Relaxed surfaces of ZnSnP2 (I-42d)

Miller indices refer to the conventional cell with roughly a = 5.7 Å, c = 11.3 Å. A slab's termination, or an adsorbate's site, needn't be the most stable one. Unless it was free, the lattice is the bulk crystal's, which may come from another functional.

A (001) slab (24 P, 12 Sn and 12 Zn atoms), relaxed in r2SCAN:
48
Lattice="5.6501 0 0 0 11.3002 0 0 0 31.2683" pbc="T T F"
P 3.566 1.99 7.136
P 2.043 3.625 7.121
Sn 5.634 2.815 8.473
Sn 0.638 9.127 8.553
Zn 3.116 0.442 8.818
Zn 2.525 5.16 8.809
P 1.474 7.036 9.814
P 4.161 9.884 9.854
P 1.375 1.374 10.051
P 4.23 4.226 10.061
Zn 2.822 8.448 11.266
Zn 2.786 2.82 11.375
Sn 0.003 5.733 11.409
Sn 5.559 11.264 11.469
P 4.156 1.53 12.837
P 1.394 4.142 12.797
P 4.2 7.24 12.795
P 1.405 9.716 12.775
Zn 5.614 2.833 14.197
Sn 2.81 5.665 14.21
Zn 5.634 8.484 14.224
Sn 2.766 11.277 14.24
P 1.224 1.413 15.634
P 4.337 4.244 15.626
P 1.265 7.063 15.634
P 4.337 9.881 15.643
Sn 2.766 2.849 17.028
Zn 5.634 5.641 17.044
Sn 2.81 8.46 17.059
Zn 5.614 11.293 17.071
P 4.156 1.296 18.431
P 1.405 4.409 18.493
P 4.2 6.886 18.473
P 1.394 9.983 18.471
Sn 5.559 2.861 19.799
Zn 2.786 0.005 19.893
Sn 0.003 8.392 19.859
Zn 2.822 5.677 20.002
P 1.375 1.451 21.218
P 4.23 9.899 21.207
P 4.161 4.242 21.414
P 1.474 7.089 21.454
Zn 3.116 2.383 22.45
Zn 2.525 8.965 22.459
Sn 0.638 4.999 22.715
Sn 5.634 0.01 22.795
P 3.566 0.836 24.133
P 2.043 10.5 24.147

A (001) slab (12 P, 6 Sn and 6 Zn atoms), relaxed in r2SCAN with the first 12 atoms held:
24
Lattice="5.6501 0 0 0 5.6501 0 0 0 29.8526" pbc="T T F"
P 4.238 1.29 11.387
P 1.413 4.36 11.387
Zn 0 0 12.803
Sn 2.825 2.825 12.803
P 1.29 1.413 14.218
P 4.36 4.238 14.218
Sn 2.825 0 15.634
Zn 0 2.825 15.634
P 4.238 1.535 17.05
P 1.413 4.115 17.05
Sn 0 0 18.466
Zn 2.825 2.825 18.466
Sn 0.552 5.171 6.961
Zn 2.473 3.273 7.792
P 1.466 1.363 8.523
P 4.294 4.41 8.531
Zn 2.844 0.035 9.974
Sn 5.615 2.815 9.966
P 1.589 1.476 19.868
P 4.062 4.174 19.868
Zn 2.827 0 21.282
Sn 0 2.824 21.344
P 4.824 0.671 22.555
P 0.828 4.978 22.551

A (110) slab (12 P, 6 Sn and 6 Zn atoms), relaxed in r2SCAN:
24
Lattice="6.9303 0 0 -2.3239 6.529 0 0 0 24.4413" pbc="T T F"
P 2.175 5.682 6.98
P 0.006 2.52 7.071
Sn 6.623 0.107 7.633
Zn 2.091 3.477 7.688
Zn 1.275 6.46 9.078
P 3.476 2.318 9.169
Sn -1.11 3.244 9.207
P -1.003 5.757 9.301
P 2.415 5.727 11.082
Zn -2.257 6.496 11.235
P 0.003 2.345 11.308
Sn 2.377 3.206 11.27
P -1.159 5.609 13.133
Zn -1.095 3.232 13.206
Sn 1.215 6.47 13.171
P 3.577 2.462 13.36
P 0.159 2.492 15.141
Sn -2.272 6.508 15.235
P 2.314 5.583 15.272
Zn 2.437 3.195 15.363
Zn 3.253 0.212 16.754
Sn 5.461 3.372 16.808
P -1.156 5.785 17.371
P 3.337 2.418 17.461

A (100) slab (16 P, 8 Sn and 8 Zn atoms), relaxed in r2SCAN:
32
Lattice="5.6501 0 0 0 11.3255 0 0 0 25.8252" pbc="T T F"
P 2.253 1.904 7.216
P 3.765 3.539 7.261
Sn 3.279 11.206 8.641
Sn 0.134 2.685 8.677
Zn 3.152 5.134 8.862
Zn 5.109 9.151 9.085
P 4.155 7.095 9.827
P 1.365 10.096 10.019
P 1.445 4.27 10.148
P 4.359 1.404 10.337
Sn 2.719 8.52 11.448
Zn 2.879 2.851 11.473
Sn 5.58 5.728 11.485
Zn 0.084 0.019 11.587
P 1.49 1.46 12.823
P 4.12 4.244 12.942
P 4.355 9.906 12.883
P 1.335 7.123 13.003
Zn 2.741 5.682 14.238
Sn 2.895 0.065 14.34
Sn 0.106 2.858 14.377
Zn 5.596 8.514 14.352
P 4.116 7.067 15.488
P 1.38 9.933 15.677
P 1.46 4.433 15.806
P 4.32 1.432 15.998
Zn 3.366 3.488 16.74
Zn 5.324 10.797 16.963
Sn 2.691 8.347 17.148
Sn 5.196 5.543 17.184
P 0.572 7.567 18.609
P 4.711 9.202 18.564

A (211) slab (20 P, 10 Sn and 10 Zn atoms), relaxed in r2SCAN with the first 15 atoms held:
40
Lattice="6.9303 0 0 0.0207 10.5771 0 0 0 26.4095" pbc="T T F"
P 2.369 2.171 11.201
Sn 3.486 8.313 11.456
P 1.127 9.102 11.871
Sn 2.324 4.536 12.072
P 6.896 5.39 12.327
Zn 1.162 0.759 12.689
P 5.834 1.482 12.89
Zn 0.021 7.559 13.305
P 4.692 8.216 13.667
Sn 5.789 3.782 13.922
P 3.431 4.57 14.337
Sn 4.627 0.004 14.539
P 2.269 0.858 14.793
Zn 3.486 6.804 15.155
P 1.227 7.527 15.356
Sn 4.848 3.957 7.127
P 2.296 3.87 7.291
P 1.044 0.026 7.79
P 6.789 6.705 8.448
Zn 3.107 10.14 8.506
Zn 1.926 5.735 8.664
Sn 1.185 2.338 8.931
P 5.734 3.052 9.367
Sn 0.121 8.927 9.498
P 4.749 9.944 10
Zn 5.866 5.331 10.144
P 3.543 6.02 10.409
Zn 4.628 1.615 10.835
Zn 2.399 3.004 15.853
P 0.104 3.67 16.196
Sn 1.18 9.771 16.468
P 5.67 0.087 16.88
Sn 0.17 6.066 17.021
P 4.778 6.913 17.213
Zn 5.374 2.437 17.272
Zn 4.256 9.073 17.84
P 3.294 2.899 18.143
Sn 3.295 5.318 18.327
P 2.12 9.031 18.776
P 1.48 6.929 19.125

A (101) slab (24 P, 12 Sn and 12 Zn atoms), relaxed in r2SCAN with the first 22 atoms held:
48
Lattice="6.9303 0 0 -2.3239 10.3187 0 0 0 29.4476" pbc="T T F"
Zn 4.627 1.028 11.564
Zn 0 6.188 11.564
P 3.42 2.98 12.196
P -1.207 8.139 12.196
Zn 1.162 2.575 12.828
Zn 3.465 7.734 12.828
P 0.055 4.616 13.35
P 2.358 9.775 13.35
Sn 4.627 4.122 14.092
Sn 0 9.281 14.092
P 1.217 1.138 14.724
P 3.52 6.297 14.724
Sn 5.789 0.509 15.356
Sn 1.162 5.669 15.356
P 4.582 2.595 16.097
P -0.045 7.754 16.097
Zn 2.324 2.056 16.62
Zn 4.627 7.216 16.62
P 1.117 4.008 17.252
P 3.42 9.167 17.252
Zn 5.789 3.603 17.884
Zn 1.162 8.763 17.884
P 1.315 6.359 7.393
P 1.977 4.324 8.022
P 4.729 8.792 8.147
Zn -0.824 6.886 8.267
Zn 4.838 1.447 8.382
Sn -0.191 3.145 8.937
Sn 2.456 8.01 9.009
P 1.292 10.236 9.611
P 5.635 5.217 9.794
Sn -1.195 9.797 10.235
Sn 3.249 4.649 10.299
P 0.008 1.612 11.004
P 2.232 6.742 11.148
P 4.636 5.648 18.348
P 2.49 0.533 18.421
Sn -2.132 10.22 19.125
Sn 2.348 5.07 19.194
P 5.865 2.015 19.622
P 1.011 7.193 19.829
Sn -1.461 6.641 20.484
Sn 3.657 1.146 20.64
Zn 2.341 8.699 20.957
Zn 6.084 3.444 21.34
P 2.848 3.706 21.339
P 4.614 8.902 21.274
P 4.558 4.857 22.242

A (102) slab (24 P, 12 Sn and 12 Zn atoms), relaxed in r2SCAN:
48
Lattice="5.6501 0 0 0 15.9988 0 0 0 24.4527" pbc="T T F"
P 1.418 7.988 6.973
P 1.296 11.887 6.991
P 1.295 15.969 7.047
P 1.383 4.051 7.053
Zn 2.526 6.07 7.638
Zn 2.495 9.957 7.603
Sn 2.508 13.856 7.64
Sn 2.565 1.982 7.711
Sn 0.127 8.017 9.075
P 4.321 10.095 9.097
Zn 0.131 11.974 9.107
Sn 0.068 4.055 9.223
P 4.445 13.975 9.229
Zn 0.078 15.967 9.175
P 4.2 6.036 9.255
P 4.377 1.905 9.383
P 1.513 0.073 11.102
P 1.614 4.011 11.23
Sn 2.924 9.974 11.207
P 1.378 11.99 11.18
Zn 2.895 2.012 11.299
Zn 2.907 6.029 11.266
P 1.46 7.923 11.264
Sn 2.924 13.98 11.272
Sn 0.099 0.033 13.181
Sn 0.099 4.038 13.246
P 4.285 6.089 13.188
Zn 0.082 7.984 13.187
P 4.439 10.002 13.223
Zn 0.07 12 13.153
P 4.203 2.022 13.272
P 4.338 13.939 13.35
P 1.552 12.107 15.069
P 1.62 0.038 15.224
P 1.375 7.976 15.198
Sn 2.893 9.957 15.229
Zn 2.956 2.038 15.345
Zn 2.903 14.044 15.278
P 1.496 3.917 15.356
Sn 2.952 5.995 15.378
Sn 5.39 12.031 16.741
Sn 5.334 0.156 16.812
Zn 5.32 4.056 16.85
Zn 5.351 7.942 16.815
P 4.208 9.961 17.399
P 4.12 14.042 17.406
P 4.121 2.125 17.461
P 4.243 6.025 17.48

A (103) slab (32 P, 16 Sn and 16 Zn atoms), relaxed in r2SCAN with the first 22 atoms held:
64
Lattice="5.6501 0 0 0 20.3858 0 0 0 26.8359" pbc="T T F"
Zn 2.825 7.865 11.456
Zn 0 18.058 11.456
P 1.535 9.826 11.848
P 4.36 20.019 11.848
Zn 0 1.594 12.241
Zn 2.825 11.787 12.241
P 4.238 3.453 12.701
P 1.413 13.646 12.701
Sn 0 5.516 13.026
Sn 2.825 15.709 13.026
P 4.115 7.477 13.418
P 1.29 17.67 13.418
Sn 0 9.438 13.81
Sn 2.825 19.631 13.81
P 1.413 1.308 14.135
P 4.238 11.501 14.135
Zn 2.825 3.167 14.595
Zn 0 13.36 14.595
P 1.535 5.128 14.987
P 4.36 15.321 14.987
Zn 2.825 7.089 15.38
Zn 0 17.282 15.38
P 2.085 6.006 7.512
P 4.063 0.3 7.711
P 1.397 10.561 7.749
Sn 4.968 18.247 8.016
Sn 2.575 8.372 8.111
P 3.782 4.814 8.31
P 1.316 14.482 8.449
Zn 5.579 1.566 8.725
Zn 2.473 12.469 8.697
Zn 0.04 6.146 9.022
Zn 2.518 16.194 9.406
P 1.398 18.308 9.488
P 4.464 8.114 9.669
Sn 0.03 10.274 9.863
Sn 2.804 20.369 9.884
P 4.145 12.2 10.296
P 1.392 2.041 10.357
Sn 2.918 4.121 10.597
Sn 0.075 14.15 10.579
P 1.347 6.016 11.017
P 4.255 16.188 10.987
P 1.43 8.959 15.849
P 4.172 19.131 15.819
Sn 0.092 0.64 16.239
Sn 2.9 10.997 16.257
P 4.217 2.72 16.479
P 1.32 12.947 16.54
Sn 5.63 4.778 16.952
Sn 2.855 14.872 16.973
P 1.639 17.033 17.167
P 4.223 6.839 17.348
Zn 5.343 8.953 17.43
Zn 2.865 19.001 17.814
Zn 2.754 3.195 18.111
Zn 5.298 12.678 18.139
P 4.141 10.665 18.387
P 0.957 20.333 18.526
Sn 5.4 16.775 18.724
Sn 2.143 6.9 18.82
P 1.238 4.461 19.125
P 4.222 14.586 19.087
P 4.91 19.141 19.323

A (112) slab (16 P, 8 Sn and 8 Zn atoms), relaxed in r2SCAN with the first 16 atoms held:
32
Lattice="6.9303 0 0 0 7.9905 0 0 0 24.9605" pbc="T T F"
P 4.682 3.909 10.405
P 1.217 6.079 10.405
P 4.582 0.087 10.546
P 1.117 1.911 10.546
Zn 2.324 0 11.291
Zn 5.789 1.998 11.291
Sn 2.324 3.995 11.291
Sn 5.789 5.993 11.291
P 5.844 2.084 13.669
P 2.379 7.904 13.669
P 2.279 4.082 13.811
P 5.744 5.906 13.811
Sn 0.021 0 14.556
Sn 3.486 1.998 14.556
Zn 0.021 3.995 14.556
Zn 3.486 5.993 14.556
P 3.52 2.047 6.99
P 0.055 7.941 6.99
P 6.899 4.099 7.608
P 3.434 5.889 7.608
Sn 4.68 0.047 7.978
Sn 1.215 1.951 7.978
Zn 4.614 3.893 7.958
Zn 1.149 6.095 7.958
P 0.015 4.039 16.942
P 3.48 5.949 16.942
P 6.922 0.039 17.084
P 3.456 1.958 17.084
Zn 1.133 2.061 17.27
Zn 4.599 7.927 17.27
Sn 4.677 4.002 18.14
Sn 1.212 5.986 18.14

A (116) slab (24 P, 12 Sn and 12 Zn atoms), relaxed in r2SCAN with the first 16 atoms held:
48
Lattice="7.9905 0 0 0 13.2561 0 0 0 23.2771" pbc="T T F"
Sn 1.998 1.822 10.553
Zn 5.993 1.822 10.553
Sn 0 8.45 10.553
Zn 3.995 8.45 10.553
P 1.911 4.312 10.943
P 0.087 10.94 10.943
P 6.079 4.155 11.017
P 3.909 10.783 11.017
Zn 0 4.838 12.26
Sn 3.995 4.838 12.26
Zn 1.998 11.466 12.26
Sn 5.993 11.466 12.26
P 5.906 0.699 12.65
P 4.082 7.327 12.65
P 2.084 0.543 12.724
P 7.904 7.171 12.724
P 3.932 5.033 7.322
P 6.056 11.661 7.322
Sn 0.883 2.705 7.379
P 0.059 5.025 7.403
Sn 1.114 9.333 7.379
P 1.939 11.653 7.403
Zn 3.671 2.857 7.754
Zn 6.317 9.485 7.754
Sn 5.961 5.324 8.724
Zn 2.046 5.482 8.738
Sn 4.027 11.952 8.724
Zn 7.942 12.11 8.738
P 4.092 1.208 9.291
P 7.903 1.206 9.27
P 2.085 7.834 9.27
P 5.896 7.836 9.291
Zn 4.061 1.06 13.998
Sn 7.93 1.188 14.044
Zn 5.927 7.688 13.998
Sn 2.058 7.816 14.044
P 3.902 3.402 14.412
P 6.086 10.03 14.412
P 0.086 3.777 14.476
P 1.912 10.405 14.476
Zn 2.129 4.63 15.28
Sn 5.863 4.623 15.33
Sn 4.125 11.251 15.33
Zn 7.859 11.258 15.28
P 7.161 0.018 16.223
P 4.95 0.164 16.186
P 2.827 6.646 16.223
P 5.038 6.792 16.186

A (213) slab (20 P, 10 Sn and 10 Zn atoms), relaxed in r2SCAN with the first 15 atoms held:
40
Lattice="6.9303 0 0 2.3032 12.4223 0 0 0 24.4712" pbc="T T F"
Sn 4.627 6.852 10.507
P 6.886 10.986 10.86
Sn 8.092 8.779 11.032
P 1.117 0.324 11.34
Zn 4.627 10.707 11.557
P 4.682 2.289 11.728
Zn 5.789 0.212 12.082
P 1.217 4.383 12.299
Sn 2.324 2.139 12.607
P 4.582 6.273 12.96
Sn 5.789 4.066 13.132
P 8.047 8.034 13.44
Zn 2.324 5.994 13.657
P 4.682 9.998 13.828
Zn 5.789 7.921 14.181
P 5.703 10.067 6.826
P 2.312 11.87 7.407
Zn 6.455 8.371 8
P 3.508 1.497 8.077
Zn 3.745 10.169 8.091
Sn 6.914 11.675 8.368
Sn 1.172 1.098 8.893
P 6.877 3.267 9.134
P 3.517 5.182 9.077
Zn 4.568 3.102 9.428
P 7.024 6.958 9.662
Zn 1.384 4.896 9.896
P 3.52 9.115 10.198
P 8.093 11.998 14.425
Sn 2.332 9.757 14.78
P 2.341 1.517 15.096
Zn 6.947 1.393 15.257
Sn 5.805 11.592 15.518
P 5.786 3.405 15.578
Zn 3.469 3.462 15.801
P 2.294 5.456 16
P 5.957 7.476 16.567
Sn 2.942 7.772 17.024
P 7.385 8.858 17.127
Sn 6.965 5.098 17.169

A (213) slab (20 P, 10 Sn and 10 Zn atoms), relaxed in r2SCAN with the first 15 atoms held:
40
Lattice="6.9303 0 0 2.3032 12.4223 0 0 0 24.4712" pbc="T T F"
Sn 4.627 6.852 10.507
P 6.886 10.986 10.86
Sn 8.092 8.779 11.032
P 1.117 0.324 11.34
Zn 4.627 10.707 11.557
P 4.682 2.289 11.728
Zn 5.789 0.212 12.082
P 1.217 4.383 12.299
Sn 2.324 2.139 12.607
P 4.582 6.273 12.96
Sn 5.789 4.066 13.132
P 8.047 8.034 13.44
Zn 2.324 5.994 13.657
P 4.682 9.998 13.828
Zn 5.789 7.921 14.181
P 5.723 10.064 6.818
P 2.33 11.863 7.405
Zn 6.468 8.372 7.998
P 3.524 1.488 8.058
Zn 3.763 10.161 8.083
Sn 6.931 11.672 8.364
Sn 1.195 1.09 8.889
P 6.888 3.249 9.143
P 3.517 5.154 9.105
Zn 4.584 3.083 9.426
P 7.021 6.958 9.662
Zn 1.374 4.9 9.901
P 3.52 9.109 10.19
P 8.062 12.018 14.429
Sn 2.315 9.792 14.749
P 2.346 1.508 15.086
Zn 6.956 1.395 15.253
P 5.814 3.416 15.58
Sn 5.781 11.587 15.579
Zn 3.503 3.422 15.791
P 2.325 5.407 15.989
P 6.09 7.497 16.545
Sn 3.031 7.706 16.953
Sn 7.006 5.082 17.204
P 7.549 8.851 17.15

A (111) slab (24 P, 12 Sn and 12 Zn atoms), relaxed in r2SCAN with the first 19 atoms held:
48
Lattice="7.9905 0 0 -3.9952 12.0095 0 0 0 25.1937" pbc="T T F"
Zn 1.998 2.006 10.518
Sn 5.993 2.006 10.518
P 1.911 9.374 10.908
P -1.911 9.317 11.071
Zn 0 10.68 11.46
Sn 3.995 10.68 11.46
P 4.082 6.04 11.85
P -0.087 5.982 12.013
Zn -1.998 7.346 12.402
Sn 1.998 7.346 12.402
P 1.911 2.705 12.792
P 6.079 2.647 12.955
Zn 0 4.011 13.344
Sn 3.995 4.011 13.344
P 0.087 11.38 13.733
P 3.909 11.322 13.897
Sn 1.998 0.676 14.286
Zn 5.993 0.676 14.286
P -2.084 8.045 14.675
P 2.088 10.551 7.012
P -2.069 10.592 7.065
P 0.048 7.262 7.961
Sn 0.074 11.46 7.973
Zn 3.956 11.462 8.02
Zn 1.874 8.678 8.525
P 3.827 7.369 8.57
Sn -1.98 8.573 8.599
P 5.934 3.942 8.93
P 2.101 3.995 9.357
Sn -0.019 5.305 9.527
Zn 4.061 5.263 9.531
P 0.094 0.701 9.99
P 3.905 0.648 10.164
P 2.136 8.019 14.833
Sn 0.006 9.332 15.219
Zn 4.051 9.399 15.329
P 0.025 4.613 15.681
Zn 1.957 5.863 15.696
P 3.982 4.684 15.819
Sn -1.922 6.112 16.31
P 6.095 1.416 16.601
Zn 4.054 2.473 16.617
P 2.06 1.321 16.726
Zn -1.974 11.121 17.48
Sn 2.133 11.113 17.495
Sn 0.099 2.812 17.574
P -0.005 9.822 17.684
P 4.142 9.766 17.711

A (101) slab (24 P, 12 Sn and 12 Zn atoms), relaxed in r2SCAN with the first 24 atoms held:
48
Lattice="6.9303 0 0 -2.3239 10.3187 0 0 0 30.0796" pbc="T T F"
Zn 4.627 1.028 11.564
Zn 0 6.188 11.564
P 3.42 2.98 12.196
P -1.207 8.139 12.196
Zn 1.162 2.575 12.828
Zn 3.465 7.734 12.828
P 0.055 4.616 13.35
P 2.358 9.775 13.35
Sn 4.627 4.122 14.092
Sn 0 9.281 14.092
P 1.217 1.138 14.724
P 3.52 6.297 14.724
Sn 5.789 0.509 15.356
Sn 1.162 5.669 15.356
P 4.582 2.595 16.097
P -0.045 7.754 16.097
Zn 2.324 2.056 16.62
Zn 4.627 7.216 16.62
P 1.117 4.008 17.252
P 3.42 9.167 17.252
Zn 5.789 3.603 17.884
Zn 1.162 8.763 17.884
P 2.379 0.485 18.406
P 4.682 5.644 18.406
P 1.373 6.497 7.443
P 2.099 4.513 8.002
Zn -0.794 6.934 8.24
P 4.778 8.808 8.173
Sn 2.463 8.212 9.083
Sn 0.274 3.352 9.376
P 3.65 0.132 9.525
P 5.673 5.233 9.737
Sn -0.982 9.745 10.203
Sn 3.313 4.694 10.349
P 0.017 1.492 11.002
P 2.24 6.775 11.14
Sn 0.061 -0.001 19.147
Sn 2.349 5.072 19.155
P 5.761 2.123 19.749
P 1.119 7.247 19.761
Sn -1.268 6.739 20.508
Sn 3.555 1.056 20.595
Zn 2.428 8.666 20.984
P 2.265 3.344 21.107
Zn -0.105 3.475 21.315
P 4.672 8.959 21.294
Zn 3.965 4.383 22.122
P -0.982 5.255 22.545
